Relaxed structures: Sb(0001) on CaSnO3(001) (orthorhombic perovskite structure)

The metal film is strained to fit the substrate, and the learned potential PET-MAD placed it. DFT then relaxed the substrate's upper half and the film's two nearest planes, with the rest of the film rigid.

The substrate's slab alone (24 Ca, 72 O and 24 Sn atoms), relaxed in r2SCAN+rVV10:
120
Lattice="0 7.8699 0 -17.0109 0 0 0 0 32.4013" pbc="T T F"
O -12.305 0.076 5.5
O -6.635 0.076 5.5
O -0.965 0.076 5.5
O -12.305 3.852 5.5
O -6.635 3.852 5.5
O -0.964 3.852 5.5
O -14.474 5.899 5.722
O -8.803 5.899 5.722
O -3.133 5.899 5.722
Ca -16.866 5.899 5.983
Ca -11.196 5.899 5.983
Ca -5.526 5.899 5.983
Ca -16.891 1.964 6.239
Ca -11.221 1.964 6.239
Ca -5.551 1.964 6.239
Sn -14.003 4.014 6.45
Sn -8.333 4.014 6.45
Sn -2.663 4.014 6.45
O -14.5 1.964 6.548
O -8.83 1.964 6.548
O -3.159 1.964 6.548
Sn -14.003 7.784 6.45
Sn -8.333 7.784 6.45
Sn -2.663 7.784 6.45
O -15.825 4.285 7.424
O -10.155 4.285 7.424
O -4.485 4.285 7.424
O -15.825 7.514 7.425
O -10.155 7.514 7.425
O -4.485 7.514 7.425
O -13.132 4.288 8.237
O -7.462 4.288 8.237
O -1.792 4.288 8.237
O -13.133 7.513 8.238
O -7.462 7.513 8.238
O -1.792 7.513 8.238
O -11.593 1.965 8.521
O -5.923 1.965 8.521
O -0.253 1.965 8.521
Sn -16.993 0.006 9.113
Sn -11.323 0.006 9.113
Sn -5.653 0.006 9.113
Sn -16.994 3.926 9.112
Sn -11.323 3.926 9.112
Sn -5.653 3.926 9.112
Ca -13.903 1.966 9.19
Ca -8.233 1.966 9.19
Ca -2.563 1.966 9.19
Ca -14.492 5.899 9.153
Ca -8.822 5.899 9.153
Ca -3.151 5.899 9.153
O -16.776 5.901 9.661
O -11.106 5.901 9.661
O -5.436 5.901 9.661
O -15.314 0.428 10.229
O -9.643 0.428 10.229
O -3.973 0.428 10.229
O -15.314 3.507 10.229
O -9.643 3.507 10.229
O -3.973 3.507 10.229
O -12.478 0.441 10.815
O -6.808 0.441 10.815
O -1.137 0.441 10.815
O -12.478 3.491 10.815
O -6.808 3.491 10.815
O -1.137 3.491 10.815
O -13.934 5.901 11.375
O -8.264 5.901 11.375
O -2.594 5.901 11.375
Ca -16.732 1.966 11.85
Ca -11.062 1.966 11.85
Ca -5.392 1.966 11.85
Sn -14.154 0.008 11.928
Sn -8.483 0.008 11.928
Sn -2.813 0.008 11.928
Sn -14.154 3.925 11.928
Sn -8.483 3.925 11.928
Sn -2.813 3.925 11.928
Ca -11.651 5.901 11.891
Ca -5.981 5.901 11.89
Ca -0.311 5.901 11.89
O -14.428 1.966 12.524
O -8.758 1.966 12.524
O -3.088 1.966 12.524
O -15.962 4.291 12.804
O -10.291 4.291 12.804
O -4.621 4.291 12.804
O -15.962 7.511 12.804
O -10.292 7.511 12.804
O -4.621 7.511 12.804
O -12.983 4.288 13.614
O -7.313 4.288 13.614
O -1.643 4.288 13.614
O -12.984 7.514 13.614
O -7.313 7.514 13.614
O -1.643 7.514 13.614
O -11.662 1.966 14.498
O -5.992 1.966 14.498
O -0.322 1.966 14.498
Sn -16.833 4.016 14.592
Sn -11.162 4.016 14.592
Sn -5.492 4.016 14.592
Sn -16.833 7.786 14.591
Sn -11.162 7.786 14.591
Sn -5.492 7.786 14.591
Ca -14.05 1.966 14.803
Ca -8.38 1.966 14.803
Ca -2.71 1.966 14.803
Ca -14.025 5.901 15.055
Ca -8.355 5.901 15.055
Ca -2.685 5.901 15.055
O -11.633 5.901 15.319
O -5.963 5.901 15.319
O -0.292 5.901 15.319
O -15.133 0.078 15.54
O -9.463 0.078 15.54
O -3.793 0.078 15.54
O -15.133 3.855 15.54
O -9.463 3.855 15.54
O -3.792 3.855 15.54

The strained film alone (48 Sb atoms), relaxed in r2SCAN+rVV10:
48
Lattice="0 7.8699 0 -17.0109 0 0 0 0 32.4013" pbc="T T F"
Sb -12.804 3.615 17.841
Sb -8.551 3.615 17.841
Sb -4.298 3.615 17.841
Sb -0.045 3.615 17.841
Sb -14.93 7.55 17.841
Sb -10.677 7.55 17.841
Sb -6.425 7.55 17.841
Sb -2.172 7.55 17.841
Sb -12.804 1.01 19.322
Sb -8.551 1.01 19.322
Sb -4.298 1.01 19.322
Sb -0.046 1.01 19.322
Sb -14.93 4.945 19.322
Sb -10.677 4.945 19.322
Sb -6.425 4.945 19.322
Sb -2.172 4.945 19.322
Sb -14.931 2.486 21.598
Sb -10.678 2.486 21.598
Sb -6.426 2.486 21.598
Sb -2.173 2.486 21.598
Sb -12.805 6.421 21.598
Sb -8.552 6.421 21.598
Sb -4.299 6.421 21.598
Sb -0.047 6.421 21.598
Sb -12.805 3.797 23.108
Sb -8.552 3.797 23.108
Sb -4.299 3.797 23.108
Sb -0.047 3.797 23.108
Sb -14.931 7.732 23.108
Sb -10.678 7.732 23.108
Sb -6.426 7.732 23.108
Sb -2.173 7.732 23.108
Sb -12.805 1.174 25.38
Sb -8.552 1.174 25.38
Sb -4.299 1.174 25.38
Sb -0.047 1.174 25.38
Sb -14.931 5.109 25.38
Sb -10.678 5.109 25.38
Sb -6.426 5.109 25.38
Sb -2.173 5.109 25.38
Sb -14.931 2.486 26.89
Sb -10.678 2.486 26.89
Sb -6.426 2.486 26.89
Sb -2.173 2.486 26.89
Sb -12.805 6.421 26.89
Sb -8.552 6.421 26.89
Sb -4.299 6.421 26.89
Sb -0.047 6.421 26.89
